Relaxed crystal structures

Cs2Sn2Se5 (C2/c), relaxed in r2SCAN+rVV10:
{"group": "C2/c", "cell": {"a": 11.66, "b": 8.728, "c": 12.407, "beta": 108.84}, "sites": [["Cs", "8f", 0.2337, 0.1742, 0.3235], ["Sn", "8f", 0.0974, 0.3518, 0.9433], ["Se", "4e", 0, 0.7991, 0.25], ["Se", "8f", 0.0083, 0.3679, 0.1103], ["Se", "8f", 0.1854, 0.0651, 0.0316]]}

K2SnSe3 (Cmce), relaxed in r2SCAN+rVV10:
{"group": "Cmce", "cell": {"a": 21.68, "b": 8.047, "c": 8.069}, "sites": [["K", "8d", 0.0768, 0, 0], ["K", "8d", 0.233, 0, 0], ["Sn", "8d", 0.4146, 0, 0], ["Se", "8f", 0, 0.1635, 0.3363], ["Se", "16g", 0.1497, 0.1832, 0.683]]}
